Relaxed structures: I4/mmm NbPd3(101) on Pnma TiSi(001)

4 cells of NbPd3(101) on 3 of TiSi(001), with [13-1] along [1-10]; the film is strained by +2.0% and +0.0% in the plane and −0.9% along its normal. The learned potential PET-MAD placed the film on the substrate, for up to three pairs of terminations. DFT then relaxed up to 6 Å on each side of the interface, with the rest of the substrate held and the rest of the film rigid, and the same atoms of each slab alone.

The interface (16 Nb, 48 Pd, 30 Si and 30 Ti atoms), relaxed in r2SCAN+rVV10:
124
Lattice="3.6269 6.4998 0 -7.2539 6.4998 0 0 0 38.4" pbc="T T F"
Si -4.535 6.716 6.614
Si -0.908 6.716 6.614
Si 2.719 6.716 6.614
Ti 0.904 1.908 6.712
Ti -2.723 8.408 6.712
Ti 0.904 8.408 6.712
Si -0.909 3.554 7.539
Si -4.536 10.054 7.539
Si -0.909 10.054 7.539
Ti -2.722 5.382 7.774
Ti 0.905 5.382 7.774
Ti -2.722 11.882 7.774
Ti -0.908 1.163 9.062
Si -2.721 2.981 9.097
Si 0.906 2.981 9.097
Ti -4.535 7.663 9.062
Ti -0.908 7.663 9.062
Si -2.721 9.481 9.097
Ti -4.534 4.403 10.222
Ti -0.907 4.403 10.222
Si -6.348 6.213 10.173
Si -2.721 6.213 10.173
Si 0.906 6.213 10.173
Ti -4.534 10.903 10.222
Ti 0.907 2.107 11.51
Ti -2.72 8.607 11.51
Ti 0.907 8.607 11.51
Si -4.534 6.786 11.592
Si -0.907 6.786 11.592
Si 2.72 6.786 11.592
Si -0.907 3.536 12.642
Si -4.534 10.036 12.642
Si -0.907 10.036 12.642
Ti -2.716 5.349 12.715
Ti 0.912 5.354 12.732
Ti -2.717 11.859 12.742
Ti -0.914 1.143 14.008
Ti -4.548 7.649 13.986
Ti -0.903 7.656 13.982
Si -2.724 2.964 14.093
Si 0.908 2.964 14.082
Si -2.719 9.468 14.107
Si -2.714 6.231 15.084
Si 0.905 6.208 15.147
Ti -0.912 4.407 15.171
Si -6.355 6.213 15.16
Ti -4.537 10.904 15.241
Ti -4.526 4.385 15.279
Ti 0.958 2.097 16.476
Si -4.507 6.807 16.516
Si -0.913 6.813 16.544
Ti -2.692 8.628 16.544
Ti 0.868 8.594 16.513
Si 2.696 6.786 16.603
Si -0.919 3.416 17.484
Ti -2.672 5.349 17.554
Si -4.528 10.089 17.68
Ti 0.786 5.358 17.772
Ti -2.669 12.037 17.811
Si -0.745 9.991 17.856
Nb -4.471 7.713 18.888
Nb 2.235 7.654 18.988
Pd 0.741 2.943 19.15
Nb -1.174 7.161 19.129
Pd -2.587 9.717 19.156
Nb -1.825 4.067 19.744
Pd 2.716 4.88 19.799
Pd -4.212 5.367 19.91
Pd -0.215 9.186 20.445
Pd -6.542 6.847 20.54
Pd 0.324 5.348 20.642
Pd -3.114 8.111 21.072
Pd 1.627 7.595 21.611
Pd -5.625 9.275 21.64
Pd -2.12 5.782 21.717
Pd -2.289 10.782 21.685
Nb -0.917 3.418 22.38
Nb 2.599 5.136 22.486
Nb -4.712 6.638 22.496
Nb -0.999 8.228 22.641
Pd 0.102 1.029 23.329
Pd -3.597 4.207 23.315
Pd 0.074 5.917 23.38
Pd -3.597 9.177 23.466
Pd 1.121 3.475 24.242
Pd -2.524 6.688 24.267
Pd 1.175 8.352 24.258
Pd -2.488 11.585 24.273
Pd -1.416 4.296 25.098
Pd 2.211 5.92 25.098
Pd -5.043 7.545 25.098
Pd -1.416 9.17 25.098
Nb -0.336 1.877 25.97
Nb -3.963 5.127 25.97
Nb -0.336 6.752 25.97
Nb -3.963 10.002 25.97
Pd -2.885 2.714 26.841
Pd 0.742 4.339 26.841
Pd -6.512 5.964 26.841
Pd -2.885 7.589 26.841
Pd -1.808 5.178 27.68
Pd 1.819 6.803 27.68
Pd -5.435 8.428 27.68
Pd -1.808 10.053 27.68
Pd -0.721 2.741 28.512
Pd -4.348 5.991 28.512
Pd -0.721 7.616 28.512
Pd -4.348 10.866 28.512
Nb -3.277 3.599 29.503
Nb 0.349 5.224 29.503
Nb -6.904 6.849 29.503
Nb -3.277 8.474 29.503
Pd 1.416 2.831 30.245
Pd -2.211 6.081 30.245
Pd 1.416 7.706 30.245
Pd -2.211 10.956 30.245
Pd -1.123 3.641 31.114
Pd 2.504 5.266 31.114
Pd -4.75 6.891 31.114
Pd -1.123 8.516 31.114
Pd -0.026 1.188 31.852
Pd -3.653 4.438 31.852
Pd -0.026 6.062 31.852
Pd -3.653 9.312 31.852

The strained slab of I4/mmm NbPd3(101) alone (16 Nb and 48 Pd atoms), relaxed in r2SCAN+rVV10:
64
Lattice="3.6269 6.4998 0 -7.2539 6.4998 0 0 0 25.92" pbc="T T F"
Pd -1.748 9.929 6.594
Nb -1.702 5.047 6.807
Nb 1.84 6.706 6.779
Nb -5.333 8.272 6.846
Pd -0.586 2.544 7.318
Nb -0.692 7.614 7.273
Pd -4.211 5.851 7.356
Pd -4.328 10.709 7.405
Pd -3.116 3.35 8.182
Pd 0.446 5.052 8.22
Pd -6.774 6.61 8.189
Pd -3.166 8.212 8.206
Pd -2.094 10.748 9.146
Pd -2.084 5.87 9.182
Pd 1.549 7.503 9.167
Pd -5.761 9.145 9.179
Nb -1.041 3.454 10.016
Nb 2.65 5.056 10.005
Nb -4.641 6.689 9.973
Nb -0.985 8.308 10.005
Pd 0.073 1.036 10.868
Pd -3.568 4.29 10.859
Pd 0.075 5.918 10.887
Pd -3.568 9.155 10.855
Pd -2.477 11.6 11.726
Pd 1.151 3.5 11.756
Pd -2.493 6.747 11.759
Pd 1.154 8.374 11.755
Pd -1.405 4.327 12.585
Pd 2.222 5.952 12.585
Pd -5.032 7.577 12.585
Pd -1.405 9.202 12.585
Nb -0.325 1.909 13.457
Nb -3.952 5.159 13.457
Nb -0.325 6.784 13.457
Nb -3.952 10.034 13.457
Pd -2.874 2.745 14.328
Pd 0.753 4.37 14.328
Pd -6.501 5.995 14.328
Pd -2.874 7.62 14.328
Pd -1.797 5.209 15.167
Pd 1.83 6.834 15.167
Pd -5.424 8.459 15.167
Pd -1.797 10.084 15.167
Pd -0.71 2.773 15.999
Pd -4.337 6.022 15.999
Pd -0.71 7.647 15.999
Pd -4.337 10.897 15.999
Nb -3.267 3.63 16.99
Nb 0.36 5.255 16.99
Nb -6.894 6.88 16.99
Nb -3.267 8.505 16.99
Pd 1.427 2.862 17.732
Pd -2.2 6.112 17.732
Pd 1.427 7.737 17.732
Pd -2.2 10.987 17.732
Pd -1.113 3.673 18.601
Pd 2.515 5.298 18.601
Pd -4.739 6.922 18.601
Pd -1.112 8.547 18.601
Pd -0.015 1.219 19.339
Pd -3.642 4.469 19.339
Pd -0.015 6.094 19.339
Pd -3.642 9.344 19.339

The interface (16 Nb, 48 Pd, 30 Si and 30 Ti atoms), relaxed in r2SCAN+rVV10:
124
Lattice="3.6269 6.4998 0 -7.2539 6.4998 0 0 0 38.4" pbc="T T F"
Si -4.535 6.716 6.559
Si -0.908 6.716 6.559
Si 2.719 6.716 6.559
Ti 0.904 1.908 6.657
Ti -2.723 8.408 6.657
Ti 0.904 8.408 6.657
Si -0.909 3.554 7.484
Si -4.536 10.054 7.484
Si -0.909 10.054 7.484
Ti -2.722 5.382 7.719
Ti 0.905 5.382 7.719
Ti -2.722 11.882 7.719
Ti -0.908 1.163 9.007
Si -2.721 2.981 9.041
Si 0.906 2.981 9.041
Ti -4.535 7.663 9.007
Ti -0.908 7.663 9.007
Si -2.721 9.481 9.041
Si -6.348 6.213 10.118
Si -2.721 6.213 10.118
Si 0.906 6.213 10.118
Ti -4.534 4.403 10.166
Ti -0.907 4.403 10.166
Ti -4.534 10.903 10.166
Ti 0.907 2.107 11.454
Si -4.534 6.786 11.537
Si -0.907 6.786 11.537
Si 2.72 6.786 11.537
Ti -2.72 8.607 11.454
Ti 0.907 8.607 11.454
Si -0.907 3.536 12.587
Ti -2.716 5.339 12.635
Si -4.534 10.036 12.587
Si -0.907 10.036 12.587
Ti 0.912 5.351 12.671
Ti -2.716 11.857 12.694
Ti -4.559 7.628 13.944
Ti -0.895 7.644 13.936
Ti -0.899 1.146 13.979
Si -2.72 2.963 14.017
Si 0.913 2.96 14.028
Si -2.727 9.455 14.036
Si -2.73 6.204 15.008
Ti -0.897 4.402 15.128
Si 0.966 6.205 15.102
Ti -4.536 4.359 15.206
Si -6.385 6.182 15.154
Ti -4.53 10.838 15.247
Ti 0.987 2.041 16.423
Si -0.941 6.772 16.402
Ti 0.837 8.566 16.39
Si -4.472 6.747 16.464
Ti -2.774 8.678 16.459
Si 2.72 6.788 16.808
Si -0.903 3.244 17.395
Ti -2.669 5.243 17.52
Ti 0.71 5.195 17.508
Ti -2.553 11.794 17.648
Si -0.898 9.984 17.756
Si -4.658 9.92 17.853
Pd -1.036 7.761 18.506
Pd -4.434 7.456 18.742
Pd 2.646 5.72 19.11
Nb 0.176 1.69 19.408
Pd -1.087 4.206 19.418
Nb -2.925 9.697 19.71
Nb -3.703 4.672 19.947
Nb 0.177 6.343 20.209
Pd -6.002 5.771 20.64
Pd -2.458 2.318 20.729
Pd 1.344 3.952 20.651
Pd -2.423 7.088 20.688
Pd -4.875 8.084 21.507
Pd 2.383 6.474 21.65
Pd -1.279 9.597 21.729
Pd -1.358 4.792 21.864
Pd -0.177 2.399 22.377
Pd -3.787 10.555 22.403
Pd -3.916 5.671 22.511
Pd -0.243 7.242 22.568
Nb 0.912 4.858 23.322
Nb -6.379 6.546 23.32
Nb -2.841 8.102 23.322
Nb -2.772 3.221 23.39
Pd 1.95 7.358 24.215
Pd -5.311 8.979 24.161
Pd -1.714 10.605 24.24
Pd -1.728 5.744 24.3
Pd -0.625 3.306 25.075
Pd -4.252 6.556 25.075
Pd -0.625 8.181 25.075
Pd -4.252 11.431 25.075
Pd 0.459 0.878 25.938
Pd -3.168 4.128 25.938
Pd 0.459 5.753 25.938
Pd -3.168 9.003 25.938
Nb 1.538 3.335 26.81
Nb -2.089 6.585 26.81
Nb 1.538 8.21 26.81
Nb -2.089 11.46 26.81
Pd -1.024 4.199 27.681
Pd 2.603 5.824 27.681
Pd -4.651 7.448 27.681
Pd -1.024 9.073 27.681
Pd 0.063 1.768 28.505
Pd -3.564 5.018 28.505
Pd 0.063 6.643 28.505
Pd -3.564 9.893 28.505
Pd -2.478 2.58 29.342
Pd 1.149 4.205 29.342
Pd -6.105 5.83 29.342
Pd -2.478 7.455 29.342
Nb -1.416 5.071 30.313
Nb 2.211 6.696 30.313
Nb -5.043 8.321 30.313
Nb -1.416 9.946 30.313
Pd -0.325 2.634 31.059
Pd -3.952 5.884 31.059
Pd -0.325 7.509 31.059
Pd -3.952 10.759 31.059
Pd -2.884 3.494 31.896
Pd 0.743 5.119 31.896
Pd -6.511 6.744 31.896
Pd -2.884 8.368 31.896

The strained slab of I4/mmm NbPd3(101) alone (16 Nb and 48 Pd atoms), relaxed in r2SCAN+rVV10:
64
Lattice="3.6269 6.4998 0 -7.2539 6.4998 0 0 0 25.92" pbc="T T F"
Pd -0.958 4.035 6.561
Pd 2.669 5.66 6.561
Pd -4.585 7.286 6.561
Pd -0.958 8.908 6.561
Nb 0.172 1.516 7.486
Nb -3.455 4.766 7.486
Nb 0.172 6.392 7.486
Nb -3.455 9.642 7.486
Pd -2.363 2.305 8.135
Pd 1.264 3.929 8.135
Pd -5.99 5.555 8.135
Pd -2.364 7.179 8.135
Pd -1.296 4.802 9.102
Pd 2.331 6.426 9.102
Pd -4.923 8.052 9.103
Pd -1.297 9.676 9.102
Pd -0.222 2.397 9.943
Pd -3.849 5.647 9.943
Pd -0.223 7.272 9.943
Pd -3.849 10.522 9.943
Nb -2.773 3.236 10.839
Nb 0.854 4.861 10.839
Nb -6.4 6.486 10.839
Nb -2.773 8.111 10.839
Pd -1.703 5.711 11.689
Pd 1.924 7.336 11.689
Pd -5.33 8.961 11.69
Pd -1.703 10.586 11.689
Pd -0.63 3.297 12.541
Pd -4.257 6.547 12.541
Pd -0.63 8.172 12.541
Pd -4.257 11.422 12.541
Pd 0.454 0.869 13.404
Pd -3.173 4.119 13.404
Pd 0.454 5.744 13.404
Pd -3.173 8.994 13.404
Nb 1.533 3.326 14.276
Nb -2.094 6.576 14.276
Nb 1.533 8.201 14.276
Nb -2.093 11.451 14.276
Pd -1.029 4.189 15.147
Pd 2.598 5.814 15.147
Pd -4.655 7.439 15.147
Pd -1.029 9.064 15.147
Pd 0.059 1.759 15.971
Pd -3.568 5.009 15.971
Pd 0.059 6.634 15.971
Pd -3.568 9.884 15.971
Pd -2.483 2.571 16.808
Pd 1.144 4.196 16.808
Pd -6.11 5.821 16.808
Pd -2.483 7.446 16.808
Nb -1.421 5.062 17.779
Nb 2.206 6.687 17.779
Nb -5.048 8.312 17.779
Nb -1.421 9.937 17.779
Pd -0.33 2.625 18.525
Pd -3.957 5.875 18.525
Pd -0.33 7.5 18.525
Pd -3.957 10.749 18.525
Pd -2.889 3.484 19.362
Pd 0.738 5.109 19.362
Pd -6.516 6.734 19.362
Pd -2.889 8.359 19.362

The interface (16 Nb, 48 Pd, 30 Si and 30 Ti atoms), relaxed in r2SCAN+rVV10:
124
Lattice="3.6269 6.4998 0 -7.2539 6.4998 0 0 0 38.4" pbc="T T F"
Si -4.535 6.716 6.57
Si -0.908 6.716 6.57
Si 2.719 6.716 6.57
Ti 0.904 1.908 6.668
Ti -2.723 8.408 6.668
Ti 0.904 8.408 6.668
Si -0.909 3.554 7.495
Si -4.536 10.054 7.495
Si -0.909 10.054 7.495
Ti -2.722 5.382 7.73
Ti 0.905 5.382 7.73
Ti -2.722 11.882 7.73
Ti -0.908 1.163 9.018
Ti -4.535 7.663 9.018
Ti -0.908 7.663 9.018
Si -2.721 2.981 9.053
Si 0.906 2.981 9.053
Si -2.721 9.481 9.053
Si -6.348 6.213 10.129
Si -2.721 6.213 10.129
Si 0.906 6.213 10.129
Ti -4.534 4.403 10.178
Ti -0.907 4.403 10.178
Ti -4.534 10.903 10.178
Ti 0.907 2.107 11.466
Si -4.534 6.786 11.548
Si -0.907 6.786 11.548
Si 2.72 6.786 11.548
Ti -2.72 8.607 11.466
Ti 0.907 8.607 11.466
Si -0.907 3.536 12.598
Si -4.534 10.036 12.598
Si -0.907 10.036 12.598
Ti -2.717 5.343 12.656
Ti 0.911 5.35 12.686
Ti -2.717 11.86 12.694
Ti -0.897 7.645 13.942
Ti -0.902 1.136 13.989
Si -2.72 2.964 14.027
Ti -4.545 7.638 13.953
Si -2.716 9.471 14.033
Si 0.911 2.962 14.055
Si -2.719 6.212 15.037
Ti -0.914 4.411 15.14
Si -6.369 6.193 15.148
Si 0.945 6.194 15.124
Ti -4.53 4.364 15.246
Ti -4.518 10.851 15.242
Ti 0.994 2.042 16.448
Si -0.947 6.816 16.439
Ti 0.822 8.576 16.387
Ti -2.747 8.727 16.439
Si -4.457 6.77 16.467
Si 2.702 6.761 16.77
Si -0.917 3.215 17.396
Ti 0.621 5.205 17.577
Ti -2.593 5.269 17.592
Ti -2.504 11.815 17.644
Si -4.627 9.976 17.828
Si -0.778 10.002 17.823
Pd -1.349 7.869 18.544
Pd -4.254 7.43 18.704
Pd 2.645 5.732 19.057
Pd 0.398 1.643 19.404
Pd -1.217 3.797 19.512
Pd -3.299 9.829 19.761
Pd -3.866 4.823 19.855
Pd 0.05 6.196 20.005
Nb 0.757 8.684 20.578
Nb 1.283 3.954 20.668
Nb -6.15 5.825 20.747
Nb -2.504 7.155 20.769
Pd -4.964 8.127 21.482
Pd 2.18 6.524 21.6
Pd -1.449 9.672 21.645
Pd -1.567 4.932 21.783
Pd -0.373 2.45 22.183
Pd -3.934 10.582 22.417
Pd -4.076 5.639 22.486
Pd -0.368 7.272 22.536
Pd -2.92 3.203 23.291
Pd 0.735 4.843 23.262
Pd -6.555 6.581 23.292
Pd -2.954 8.132 23.316
Nb -5.512 8.997 24.104
Nb -1.884 5.736 24.22
Nb 1.807 7.391 24.153
Nb -1.86 10.6 24.191
Pd -0.788 3.34 25.033
Pd -4.415 6.589 25.033
Pd -0.788 8.214 25.033
Pd -4.415 11.464 25.033
Pd 0.294 0.915 25.899
Pd -3.333 4.165 25.899
Pd 0.294 5.79 25.899
Pd -3.333 9.04 25.899
Pd 1.378 3.362 26.761
Pd -2.249 6.612 26.761
Pd 1.378 8.237 26.761
Pd -2.249 11.487 26.761
Nb -1.181 4.223 27.584
Nb 2.446 5.848 27.584
Nb -4.808 7.472 27.584
Nb -1.181 9.097 27.584
Pd -0.1 1.797 28.486
Pd -3.727 5.047 28.486
Pd -0.1 6.672 28.486
Pd -3.727 9.922 28.486
Pd -2.65 2.64 29.333
Pd 0.977 4.264 29.333
Pd -6.277 5.89 29.333
Pd -2.65 7.514 29.333
Pd -1.587 5.131 30.309
Pd 2.04 6.756 30.309
Pd -5.214 8.381 30.309
Pd -1.587 10.006 30.309
Nb -0.505 2.713 30.929
Nb -4.132 5.963 30.929
Nb -0.505 7.588 30.929
Nb -4.132 10.838 30.929
Pd -2.975 3.371 31.888
Pd 0.652 4.996 31.888
Pd -6.602 6.621 31.888
Pd -2.975 8.246 31.888

The strained slab of I4/mmm NbPd3(101) alone (16 Nb and 48 Pd atoms), relaxed in r2SCAN+rVV10:
64
Lattice="3.6269 6.4998 0 -7.2539 6.4998 0 0 0 25.92" pbc="T T F"
Pd -1.054 3.962 6.553
Pd 2.572 5.587 6.553
Pd -4.681 7.212 6.553
Pd -1.055 8.837 6.553
Pd 0.002 1.586 7.391
Pd -3.625 4.836 7.391
Pd 0.002 6.461 7.391
Pd -3.625 9.711 7.391
Nb -2.537 2.41 8.134
Nb 1.09 4.036 8.134
Nb -6.164 5.66 8.134
Nb -2.537 7.286 8.134
Pd -1.46 4.872 9.1
Pd 2.168 6.496 9.1
Pd -5.086 8.121 9.1
Pd -1.459 9.746 9.1
Pd -0.366 2.429 9.941
Pd -3.993 5.678 9.941
Pd -0.366 7.303 9.941
Pd -3.992 10.553 9.941
Pd -2.909 3.254 10.762
Pd 0.718 4.879 10.762
Pd -6.536 6.504 10.762
Pd -2.909 8.129 10.762
Nb -1.846 5.742 11.633
Nb 1.781 7.367 11.634
Nb -5.473 8.992 11.633
Nb -1.846 10.617 11.634
Pd -0.776 3.343 12.509
Pd -4.403 6.593 12.509
Pd -0.776 8.218 12.509
Pd -4.403 11.468 12.509
Pd 0.305 0.918 13.374
Pd -3.322 4.168 13.374
Pd 0.305 5.793 13.374
Pd -3.322 9.043 13.374
Pd 1.389 3.365 14.237
Pd -2.238 6.615 14.237
Pd 1.389 8.24 14.237
Pd -2.238 11.49 14.237
Nb -1.169 4.226 15.059
Nb 2.458 5.851 15.059
Nb -4.796 7.476 15.059
Nb -1.169 9.101 15.059
Pd -0.088 1.801 15.962
Pd -3.715 5.051 15.962
Pd -0.089 6.676 15.962
Pd -3.715 9.926 15.962
Pd -2.639 2.643 16.808
Pd 0.988 4.268 16.808
Pd -6.266 5.893 16.808
Pd -2.639 7.518 16.808
Pd -1.576 5.135 17.784
Pd 2.051 6.76 17.784
Pd -5.202 8.385 17.784
Pd -1.576 10.01 17.784
Nb -0.494 2.717 18.404
Nb -4.12 5.967 18.404
Nb -0.494 7.592 18.404
Nb -4.12 10.842 18.404
Pd -2.963 3.374 19.364
Pd 0.664 4.999 19.364
Pd -6.59 6.624 19.364
Pd -2.963 8.249 19.364
